Relaxed structures from a DFT study of these cases:
- tetrakis(ethylmethylamido)hafnium adsorbed on a full inhibitor layer of acetylacetone (enol) (bound by Hacac → C5H7O2* + ½ H2; 2.7 per nm²) on bare Cu(111)
- the reaction [C5H7O2]* + Hf(NEtMe)4 → NEtMe* + [C5H7O2]Hf(NEtMe)3* (Hf(NEtMe)4 = tetrakis(ethylmethylamido)hafnium) at a full inhibitor layer of acetylacetone (enol) (bound by Hacac → C5H7O2* + ½ H2; 2.7 per nm²) on bare Cu(111)
- the reaction Hf(NEtMe)4 → Hf(NEtMe)3* + NEtMe* (Hf(NEtMe)4 = tetrakis(ethylmethylamido)hafnium) at a full inhibitor layer of acetylacetone (enol) (bound by Hacac → C5H7O2* + ½ H2; 2.7 per nm²) on bare Cu(111)
- the reaction Hf(NEtMe)4 → C12H31HfN4* + H* (by C-H scission; Hf(NEtMe)4 = tetrakis(ethylmethylamido)hafnium) at a full inhibitor layer of acetylacetone (enol) (bound by Hacac → C5H7O2* + ½ H2; 2.7 per nm²) on bare Cu(111)
- tetrakis(ethylmethylamido)hafnium adsorbed on a full inhibitor layer of acetylacetone (enol) (bound by Hacac → C5H7O2* + ½ H2; 2.7 per nm²), less one molecule per cell, on bare Cu(111)
- the reaction [C5H7O2]* + Hf(NEtMe)4 → NEtMe* + [C5H7O2]Hf(NEtMe)3* (Hf(NEtMe)4 = tetrakis(ethylmethylamido)hafnium) at a full inhibitor layer of acetylacetone (enol) (bound by Hacac → C5H7O2* + ½ H2; 2.7 per nm²), less one molecule per cell, on bare Cu(111)
- the reaction Hf(NEtMe)4 → C12H31HfN4* + H* (by C-H scission; Hf(NEtMe)4 = tetrakis(ethylmethylamido)hafnium) at a full inhibitor layer of acetylacetone (enol) (bound by Hacac → C5H7O2* + ½ H2; 2.7 per nm²), less one molecule per cell, on bare Cu(111)
- the reaction Hf(NEtMe)4 → Hf(NEtMe)3* + NEtMe* (Hf(NEtMe)4 = tetrakis(ethylmethylamido)hafnium) at a full inhibitor layer of acetylacetone (enol) (bound by Hacac → C5H7O2* + ½ H2; 2.7 per nm²), less one molecule per cell, on bare Cu(111)

They can include metastable forms and reference structures, such as a clean host or a free molecule. Learned potentials proposed many of the starting structures, and made any amorphous part.

A slab (C15Cu108H21O6), relaxed in r2SCAN+rVV10 with the first 54 atoms held:
150
Lattice="13.0813 0 0 -6.5407 11.3288 0 0 0 25" pbc="T T F"
Cu 2.907 0 6
Cu 7.267 0 6
Cu 11.628 0 6
Cu 0.727 1.259 6
Cu 5.087 1.259 6
Cu 9.448 1.259 6
Cu -1.454 2.518 6
Cu 2.907 2.518 6
Cu 7.267 2.518 6
Cu 0.727 3.776 6
Cu 5.087 3.776 6
Cu 9.448 3.776 6
Cu -1.454 5.035 6
Cu 2.907 5.035 6
Cu 7.267 5.035 6
Cu -3.634 6.294 6
Cu 0.727 6.294 6
Cu 5.087 6.294 6
Cu -1.454 7.553 6
Cu 2.907 7.553 6
Cu 7.267 7.553 6
Cu -3.634 8.811 6
Cu 0.727 8.811 6
Cu 5.087 8.811 6
Cu -5.814 10.07 6
Cu -1.453 10.07 6
Cu 2.907 10.07 6
Cu 1.454 0 8.056
Cu 5.814 0 8.056
Cu 10.174 0 8.056
Cu -0.727 1.259 8.056
Cu 3.634 1.259 8.056
Cu 7.994 1.259 8.056
Cu 1.454 2.518 8.056
Cu 5.814 2.518 8.056
Cu 10.174 2.518 8.056
Cu -0.727 3.776 8.056
Cu 3.634 3.776 8.056
Cu 7.994 3.776 8.056
Cu -2.907 5.035 8.056
Cu 1.454 5.035 8.056
Cu 5.814 5.035 8.056
Cu -0.727 6.294 8.056
Cu 3.634 6.294 8.056
Cu 7.994 6.294 8.056
Cu -2.907 7.553 8.056
Cu 1.454 7.553 8.056
Cu 5.814 7.553 8.056
Cu -5.087 8.811 8.056
Cu -0.727 8.811 8.056
Cu 3.634 8.811 8.056
Cu -2.907 10.07 8.056
Cu 1.454 10.07 8.056
Cu 5.814 10.07 8.056
Cu 6.525 1.232 10.092
Cu 10.899 1.242 10.113
Cu 2.164 1.255 10.097
Cu -0.005 2.506 10.092
Cu 4.369 2.49 10.106
Cu 8.729 2.509 10.117
Cu 2.181 3.766 10.078
Cu 6.539 3.786 10.097
Cu 10.876 3.754 10.12
Cu -0.008 5.026 10.063
Cu 4.352 5.025 10.085
Cu -2.215 6.277 10.092
Cu 2.175 6.282 10.086
Cu 6.537 6.271 10.116
Cu -0.001 7.547 10.106
Cu 4.35 7.544 10.073
Cu 8.715 7.518 10.116
Cu -2.19 8.807 10.095
Cu 2.162 8.807 10.136
Cu 6.534 8.797 10.075
Cu -0.002 10.044 10.116
Cu -4.371 10.056 10.067
Cu 4.351 10.068 10.112
Cu -2.179 11.318 10.094
Cu 2.17 11.313 10.117
Cu 6.529 11.327 10.111
Cu 8.711 5.015 10.196
Cu 9.418 1.258 12.138
Cu 2.901 2.525 12.125
Cu 7.238 2.503 12.053
Cu -1.446 2.557 12.116
Cu 0.753 3.799 12.098
Cu 5.043 3.765 12.113
Cu -1.422 5.034 12.067
Cu 2.898 5.022 12.137
Cu 0.729 6.259 12.109
Cu 5.04 6.286 12.116
Cu -1.47 7.532 12.086
Cu 2.913 7.505 12.118
Cu 7.235 7.562 12.119
Cu -3.664 8.821 12.111
Cu 5.088 8.759 12.108
Cu -1.513 10.017 12.113
Cu 7.273 10.028 12.105
Cu 5.109 11.248 12.146
Cu -3.675 11.313 12.084
Cu 0.728 11.315 12.118
Cu 0.793 1.262 12.159
Cu 5.036 1.277 12.18
Cu 7.2 5.059 12.21
Cu -3.652 6.331 12.229
Cu 0.704 8.765 12.213
Cu 2.902 10.003 12.17
Cu 9.461 3.72 12.266
O -0.671 1.325 13.66
O -0.82 11.224 13.724
O 9.993 0.022 13.816
O 7.17 4.799 14.212
O -3.348 6.168 14.219
O 0.754 8.807 14.193
C 9.331 3.829 14.512
H 3.236 0.209 14.627
C 7.898 3.839 14.579
C 10.108 5.029 14.609
H 6.26 2.479 14.749
H -0.895 5.517 14.752
C -0.686 1.256 14.947
H 9.8 2.945 14.932
C -1.33 10.857 14.863
C 3.721 11.32 15.069
H 7.833 1.751 15.175
H 0.824 2.734 15.197
C 7.226 2.655 15.224
C 4.06 0.352 15.342
H 4.306 1.416 15.31
C -1.641 4.939 15.304
C 0.089 8.819 15.26
H -1.303 3.912 15.426
H 1.351 1.087 15.473
C 0.524 1.782 15.645
H 2.891 9.449 15.558
C -0.914 9.756 15.598
C 11.354 0.656 15.65
H 0.848 6.894 15.789
H 1.789 10.786 15.792
C 2.83 10.48 15.922
H 3.725 0.07 16.339
H 7.048 2.9 16.277
H -1.749 5.395 16.293
C 0.451 7.777 16.288
H -1.424 9.594 16.538
H 11.453 0.596 16.726
H 0.373 1.895 16.718
H -0.395 7.513 16.922
H 1.239 8.178 16.933
H 3.103 10.517 16.975

A slab (C27Cu108H53HfN4O6), relaxed in r2SCAN+rVV10 with the first 54 atoms held:
199
Lattice="13.0813 0 0 -6.5407 11.3288 0 0 0 30" pbc="T T F"
Cu 2.907 0 6
Cu 7.267 0 6
Cu 11.628 0 6
Cu 0.727 1.259 6
Cu 5.087 1.259 6
Cu 9.448 1.259 6
Cu -1.454 2.518 6
Cu 2.907 2.518 6
Cu 7.267 2.518 6
Cu 0.727 3.776 6
Cu 5.087 3.776 6
Cu 9.448 3.776 6
Cu -1.454 5.035 6
Cu 2.907 5.035 6
Cu 7.267 5.035 6
Cu -3.634 6.294 6
Cu 0.727 6.294 6
Cu 5.087 6.294 6
Cu -1.454 7.553 6
Cu 2.907 7.553 6
Cu 7.267 7.553 6
Cu -3.634 8.811 6
Cu 0.727 8.811 6
Cu 5.087 8.811 6
Cu -5.814 10.07 6
Cu -1.453 10.07 6
Cu 2.907 10.07 6
Cu 1.454 0 8.056
Cu 5.814 0 8.056
Cu 10.174 0 8.056
Cu -0.727 1.259 8.056
Cu 3.634 1.259 8.056
Cu 7.994 1.259 8.056
Cu 1.454 2.518 8.056
Cu 5.814 2.518 8.056
Cu 10.174 2.518 8.056
Cu -0.727 3.776 8.056
Cu 3.634 3.776 8.056
Cu 7.994 3.776 8.056
Cu -2.907 5.035 8.056
Cu 1.454 5.035 8.056
Cu 5.814 5.035 8.056
Cu -0.727 6.294 8.056
Cu 3.634 6.294 8.056
Cu 7.994 6.294 8.056
Cu -2.907 7.553 8.056
Cu 1.454 7.553 8.056
Cu 5.814 7.553 8.056
Cu -5.087 8.811 8.056
Cu -0.727 8.811 8.056
Cu 3.634 8.811 8.056
Cu -2.907 10.07 8.056
Cu 1.454 10.07 8.056
Cu 5.814 10.07 8.056
Cu 2.155 1.233 10.132
Cu 6.537 1.246 10.077
Cu 10.911 1.225 10.115
Cu 0.006 2.499 10.104
Cu 4.343 2.503 10.069
Cu 8.716 2.505 10.076
Cu 2.187 3.793 10.125
Cu 6.539 3.763 10.08
Cu 10.888 3.764 10.075
Cu -0.014 5.015 10.076
Cu 4.345 5.028 10.13
Cu 8.714 5.022 10.079
Cu -2.182 6.291 10.106
Cu 2.175 6.266 10.093
Cu 6.503 6.268 10.132
Cu -0.006 7.546 10.098
Cu 4.362 7.52 10.096
Cu 8.72 7.541 10.102
Cu -2.182 8.801 10.126
Cu 2.169 8.821 10.107
Cu 6.54 8.787 10.071
Cu -4.351 10.058 10.101
Cu -0.021 10.056 10.116
Cu 4.363 10.062 10.127
Cu -2.188 11.306 10.112
Cu 2.186 11.309 10.096
Cu 6.526 11.324 10.138
Cu 2.874 7.566 12.039
Cu 7.277 0.019 12.111
Cu 5.102 1.262 12.102
Cu 9.427 1.281 12.097
Cu 2.913 2.513 12.111
Cu 7.28 2.497 12.126
Cu 11.596 2.541 12.089
Cu 5.125 3.702 12.069
Cu 0.716 3.78 12.126
Cu 9.436 3.759 12.13
Cu -1.465 4.995 12.127
Cu 7.282 4.991 12.12
Cu 0.712 6.24 12.084
Cu 9.428 6.24 12.131
Cu -1.486 7.46 12.15
Cu 7.262 7.493 12.138
Cu 5.123 8.738 12.08
Cu 7.26 9.993 12.066
Cu 2.871 0.039 12.158
Cu 0.728 1.291 12.221
Cu -3.675 8.721 12.151
Cu 0.751 8.791 12.153
Cu -1.418 10.102 12.166
Cu 2.876 10.064 12.191
Cu 5.084 11.305 12.222
Cu 2.897 5.012 12.276
Cu 5.098 6.252 12.292
O -0.757 8.615 13.746
O -3.018 10.13 13.687
N 3.952 5.689 13.847
O 4.077 10.396 13.907
O -0.194 0.662 13.956
H 2.974 7.576 14.074
H 5.221 4.044 14.195
H 2.954 3.147 14.59
C 4.487 4.659 14.746
C 3.364 6.74 14.679
H 0.121 3.084 14.927
H -2.086 4.388 14.927
H 6.052 8.138 14.947
C 12.367 1.14 15.022
H 9.12 2.94 14.973
H -2.604 6.081 14.998
C -0.954 8.601 15.018
C -2.901 10.13 14.97
C 3.857 10.945 15.043
H 7.454 1.304 15.067
H 6.867 6.582 15.104
H 1.811 10.38 15.131
H 5.84 1.997 15.254
H 2.526 6.368 15.279
H 7.791 8.072 15.289
H -4.831 10.922 15.339
H 3.023 0.753 15.443
C 3.445 3.743 15.37
H -0.014 6.748 15.411
H 4.116 7.161 15.361
C 6.822 7.596 15.522
C 11.188 0.635 15.588
C -2.523 5.151 15.571
H 5.047 5.154 15.553
C -1.964 9.339 15.64
C -0.001 2.286 15.671
C 8.597 3.578 15.673
H 1.011 8.142 15.661
C -3.808 11.056 15.702
C 6.798 1.835 15.756
C -0.002 7.766 15.812
C 2.675 10.425 15.803
H 2.674 4.303 15.903
H 1.007 1.978 15.959
H 3.922 3.071 16.088
C 9.201 4.778 16.072
H 2.895 9.402 16.122
C 7.369 3.153 16.178
H -1.869 5.35 16.424
H 10.864 1.062 16.528
H -0.526 2.668 16.545
H 6.597 1.219 16.637
H -2.001 9.327 16.721
H 2.436 11.023 16.68
H -3.764 10.931 16.782
O 8.652 5.604 16.87
N 6.542 7.588 16.945
H -0.229 7.75 16.876
O 6.666 3.828 17.013
H 5.423 9.358 16.982
H 7.154 9.587 17.093
C 6.336 8.932 17.437
H 2.822 5.954 17.678
H 3.966 7.31 17.673
Hf 6.733 5.777 17.878
C 3.641 6.436 18.24
H 3.644 3.751 18.288
N 4.755 5.535 18.44
C 6.237 9.012 18.948
C 4.324 4.258 18.996
H 9.552 5.878 19.008
H 5.199 3.606 19.093
H 3.205 6.795 19.184
H 5.428 8.382 19.326
H 6.038 10.039 19.261
H 7.163 8.677 19.417
N 7.576 5.929 19.732
C 9.015 5.917 19.953
C 3.617 4.34 20.349
H 2.668 4.871 20.274
H -3.744 6.828 20.481
H 9.342 5.062 20.558
H 3.403 3.336 20.72
H 5.81 6.342 20.741
C 6.856 6.142 20.981
H 4.234 4.85 21.09
H 6.56 4.057 21.482
H 7.247 7.045 21.479
C 6.933 4.969 21.954
H 7.954 4.784 22.29
H 6.327 5.168 22.841

A slab (C27Cu108H53HfN4O6), relaxed in r2SCAN+rVV10 with the first 54 atoms held:
199
Lattice="13.0813 0 0 -6.5407 11.3288 0 0 0 30" pbc="T T F"
Cu 2.907 0 6
Cu 7.267 0 6
Cu 11.628 0 6
Cu 0.727 1.259 6
Cu 5.087 1.259 6
Cu 9.448 1.259 6
Cu -1.454 2.518 6
Cu 2.907 2.518 6
Cu 7.267 2.518 6
Cu 0.727 3.776 6
Cu 5.087 3.776 6
Cu 9.448 3.776 6
Cu -1.454 5.035 6
Cu 2.907 5.035 6
Cu 7.267 5.035 6
Cu -3.634 6.294 6
Cu 0.727 6.294 6
Cu 5.087 6.294 6
Cu -1.454 7.553 6
Cu 2.907 7.553 6
Cu 7.267 7.553 6
Cu -3.634 8.811 6
Cu 0.727 8.811 6
Cu 5.087 8.811 6
Cu -5.814 10.07 6
Cu -1.453 10.07 6
Cu 2.907 10.07 6
Cu 1.454 0 8.056
Cu 5.814 0 8.056
Cu 10.174 0 8.056
Cu -0.727 1.259 8.056
Cu 3.634 1.259 8.056
Cu 7.994 1.259 8.056
Cu 1.454 2.518 8.056
Cu 5.814 2.518 8.056
Cu 10.174 2.518 8.056
Cu -0.727 3.776 8.056
Cu 3.634 3.776 8.056
Cu 7.994 3.776 8.056
Cu -2.907 5.035 8.056
Cu 1.454 5.035 8.056
Cu 5.814 5.035 8.056
Cu -0.727 6.294 8.056
Cu 3.634 6.294 8.056
Cu 7.994 6.294 8.056
Cu -2.907 7.553 8.056
Cu 1.454 7.553 8.056
Cu 5.814 7.553 8.056
Cu -5.087 8.811 8.056
Cu -0.727 8.811 8.056
Cu 3.634 8.811 8.056
Cu -2.907 10.07 8.056
Cu 1.454 10.07 8.056
Cu 5.814 10.07 8.056
Cu 2.156 1.23 10.135
Cu 6.542 1.249 10.076
Cu 10.91 1.229 10.118
Cu 0.008 2.497 10.108
Cu 4.343 2.506 10.07
Cu 8.717 2.507 10.079
Cu 2.188 3.796 10.125
Cu 6.538 3.763 10.083
Cu 10.889 3.767 10.079
Cu -0.011 5.016 10.083
Cu 4.343 5.028 10.133
Cu 8.714 5.023 10.081
Cu -2.176 6.3 10.125
Cu 2.172 6.268 10.091
Cu 6.501 6.268 10.138
Cu -0.02 7.542 10.108
Cu 4.359 7.518 10.104
Cu 8.719 7.54 10.103
Cu -2.181 8.789 10.131
Cu 2.184 8.819 10.082
Cu 6.539 8.789 10.075
Cu -4.348 10.054 10.104
Cu -0.02 10.065 10.094
Cu 4.361 10.066 10.13
Cu -2.192 11.314 10.09
Cu 2.185 11.31 10.098
Cu 6.527 11.322 10.135
Cu 2.848 7.57 12.038
Cu 7.265 0.008 12.123
Cu 5.105 1.264 12.085
Cu 9.425 1.277 12.099
Cu 2.907 2.513 12.108
Cu 7.278 2.492 12.133
Cu 11.605 2.532 12.096
Cu 5.12 3.702 12.077
Cu 0.719 3.776 12.13
Cu 9.436 3.756 12.137
Cu -1.462 4.994 12.116
Cu 7.278 4.985 12.127
Cu 9.43 6.233 12.119
Cu 0.706 6.262 12.098
Cu 7.263 7.492 12.137
Cu 5.117 8.739 12.077
Cu 0.719 8.809 12.095
Cu 7.268 9.999 12.068
Cu -1.396 10.074 12.119
Cu 2.89 0.023 12.152
Cu 0.732 1.28 12.234
Cu -1.448 7.52 12.241
Cu -3.675 8.717 12.151
Cu 2.856 10.062 12.178
Cu 5.083 11.314 12.222
Cu 2.888 5.028 12.278
Cu 5.096 6.241 12.309
O -2.852 10.105 13.643
N 3.927 5.719 13.866
O 4.018 10.237 13.867
O -0.207 0.447 13.972
H 3.161 7.7 14.069
H 5.032 3.969 14.229
O -1.41 7.67 14.242
H 7.632 8.044 14.379
H 2.713 3.283 14.629
H 4.254 1.176 14.678
C 3.36 6.801 14.674
C 4.37 4.658 14.783
C -2.435 10.412 14.84
H -1.605 3.686 14.878
H -1.644 5.47 14.858
H 6.014 8.381 15.043
H 1.694 10.422 15.023
C 3.798 10.735 15.029
H 2.657 0.611 15.101
C 12.419 0.777 15.118
H 9.413 2.636 15.085
H 6.666 6.735 15.069
H 7.382 1.445 15.167
H 2.413 6.522 15.152
C 6.936 7.797 15.212
C 3.719 0.445 15.3
H 0.604 2.482 15.297
C -1.176 8.295 15.305
C 3.235 3.856 15.405
H 5.91 2.381 15.511
C -1.853 4.577 15.455
H 4.067 7.103 15.46
C 8.992 3.468 15.634
H 4.986 5.102 15.578
C -1.647 9.594 15.623
C 11.209 0.302 15.652
C 2.538 10.3 15.713
C 0.175 1.711 15.941
C 6.901 2.116 15.88
H 2.505 4.502 15.896
C 9.8 4.585 15.884
H 0.293 6.853 15.884
H 2.606 9.232 15.94
H -4.704 9.828 15.862
C 7.688 3.366 16.109
H 3.619 3.164 16.159
H 3.946 0.625 16.35
H -1.211 4.627 16.34
H 1.005 1.151 16.381
C -0.354 7.593 16.355
O 9.385 5.626 16.492
N 7.528 8.039 16.502
H 10.931 0.661 16.635
H -1.37 9.983 16.594
H 2.349 10.848 16.635
C -5.278 9.437 16.717
H 6.856 10.006 16.721
H 6.76 1.597 16.834
H -0.392 2.169 16.751
O 7.097 4.285 16.777
H 0.238 8.293 16.946
H -1.03 7.068 17.036
Hf 7.559 6.256 17.474
H 3.864 7.522 17.793
H 5.423 8.374 17.815
H 3.739 5.278 17.889
H 5.164 4.251 18.039
H -3.56 9.176 17.994
C -4.522 9.692 18.006
N 5.564 6.29 18.067
H -4.34 10.761 18.14
C 4.864 7.549 18.26
C 4.705 5.169 18.412
H -2.679 6.438 18.465
H -5.085 9.329 18.869
N 8.467 6.507 19.279
H 4.704 7.796 19.321
C -3.168 6.533 19.435
C 4.427 5.015 19.907
H -2.839 7.481 19.889
H 3.771 4.159 20.086
H -2.796 5.721 20.073
H 3.938 5.897 20.325
H 6.728 6.913 20.338
H 5.356 4.851 20.458
C 7.79 6.772 20.542
H 8.166 7.719 20.965
H 7.627 4.71 21.178
C 7.954 5.669 21.585
H 8.99 5.563 21.91
H 7.353 5.89 22.47

A slab (C15Cu108H21O6), relaxed in r2SCAN+rVV10 with the first 54 atoms held:
150
Lattice="13.0813 0 0 -6.5407 11.3288 0 0 0 25" pbc="T T F"
Cu 2.907 0 6
Cu 7.267 0 6
Cu 11.628 0 6
Cu 0.727 1.259 6
Cu 5.087 1.259 6
Cu 9.448 1.259 6
Cu -1.454 2.518 6
Cu 2.907 2.518 6
Cu 7.267 2.518 6
Cu 0.727 3.776 6
Cu 5.087 3.776 6
Cu 9.448 3.776 6
Cu -1.454 5.035 6
Cu 2.907 5.035 6
Cu 7.267 5.035 6
Cu -3.634 6.294 6
Cu 0.727 6.294 6
Cu 5.087 6.294 6
Cu -1.454 7.553 6
Cu 2.907 7.553 6
Cu 7.267 7.553 6
Cu -3.634 8.811 6
Cu 0.727 8.811 6
Cu 5.087 8.811 6
Cu -5.814 10.07 6
Cu -1.453 10.07 6
Cu 2.907 10.07 6
Cu 1.454 0 8.056
Cu 5.814 0 8.056
Cu 10.174 0 8.056
Cu -0.727 1.259 8.056
Cu 3.634 1.259 8.056
Cu 7.994 1.259 8.056
Cu 1.454 2.518 8.056
Cu 5.814 2.518 8.056
Cu 10.174 2.518 8.056
Cu -0.727 3.776 8.056
Cu 3.634 3.776 8.056
Cu 7.994 3.776 8.056
Cu -2.907 5.035 8.056
Cu 1.454 5.035 8.056
Cu 5.814 5.035 8.056
Cu -0.727 6.294 8.056
Cu 3.634 6.294 8.056
Cu 7.994 6.294 8.056
Cu -2.907 7.553 8.056
Cu 1.454 7.553 8.056
Cu 5.814 7.553 8.056
Cu -5.087 8.811 8.056
Cu -0.727 8.811 8.056
Cu 3.634 8.811 8.056
Cu -2.907 10.07 8.056
Cu 1.454 10.07 8.056
Cu 5.814 10.07 8.056
Cu 6.531 1.247 10.069
Cu 10.901 1.227 10.107
Cu 2.152 1.252 10.102
Cu 0 2.499 10.096
Cu 4.353 2.501 10.078
Cu 8.715 2.519 10.098
Cu 2.18 3.761 10.084
Cu 6.536 3.78 10.107
Cu 10.864 3.76 10.09
Cu 0.002 5.03 10.086
Cu 4.35 5.022 10.083
Cu -2.199 6.291 10.119
Cu 2.164 6.28 10.097
Cu 6.541 6.269 10.101
Cu -0.007 7.535 10.108
Cu 4.355 7.541 10.068
Cu 8.727 7.531 10.131
Cu -2.183 8.795 10.118
Cu 2.18 8.812 10.124
Cu 6.531 8.8 10.072
Cu -0.016 10.045 10.107
Cu -4.359 10.053 10.094
Cu 4.356 10.071 10.134
Cu -2.182 11.308 10.089
Cu 2.173 11.303 10.095
Cu 6.523 11.325 10.126
Cu 8.712 5.017 10.186
Cu 2.904 0.023 12.087
Cu 7.25 0.01 12.122
Cu 9.415 1.242 12.077
Cu 5.071 1.263 12.127
Cu 2.909 2.513 12.137
Cu 7.234 2.478 12.081
Cu 11.623 2.511 12.077
Cu 5.044 3.749 12.106
Cu 0.739 3.756 12.121
Cu -1.432 4.973 12.054
Cu 2.906 5.002 12.135
Cu 5.041 6.274 12.11
Cu -1.457 7.504 12.131
Cu 2.928 7.516 12.094
Cu 7.234 7.546 12.11
Cu 5.097 8.745 12.091
Cu 0.748 8.838 12.134
Cu 7.266 10.018 12.084
Cu 0.761 1.272 12.2
Cu 7.195 5.045 12.193
Cu 0.767 6.225 12.167
Cu 9.42 6.284 12.212
Cu -3.693 8.828 12.162
Cu 2.876 10.046 12.216
Cu -1.439 10.124 12.152
Cu 5.082 11.307 12.209
Cu 9.445 3.686 12.272
O 0.067 7.571 13.704
O -2.308 8.889 13.694
O -0.139 0.443 13.885
O 3.941 10.541 13.94
O 7.123 5.012 14.215
O -3.27 6.099 14.185
C 9.161 3.829 14.569
C 7.738 3.994 14.631
C 10.066 4.931 14.605
H -0.879 5.103 14.632
H 5.929 2.888 14.923
C -0.486 0.89 15.033
H 9.54 2.906 14.996
C 0.014 7.747 14.981
C -2.234 8.783 14.97
H 0.734 2.624 15.083
H 1.691 11.042 15.077
C 3.813 11.137 15.059
H 7.409 1.945 15.255
C 6.94 2.925 15.331
C -1.681 4.716 15.269
H 2.102 7.601 15.316
H -3.866 10.084 15.359
H -1.495 3.666 15.489
H -4.223 8.367 15.496
C 11.356 0.615 15.624
H 1.222 6.121 15.612
C -1.073 8.341 15.62
C 0.518 1.762 15.725
C 1.177 7.207 15.748
C -3.472 9.131 15.725
H 1.459 1.215 15.825
C 2.518 10.925 15.785
H 2.477 9.894 16.145
H -1.668 5.294 16.198
H 6.871 3.193 16.391
H 8.931 0.271 16.631
H 11.158 1.049 16.596
H 0.184 2.102 16.704
H -1.064 8.369 16.702
H 1.129 7.439 16.811
H -3.315 9.172 16.801
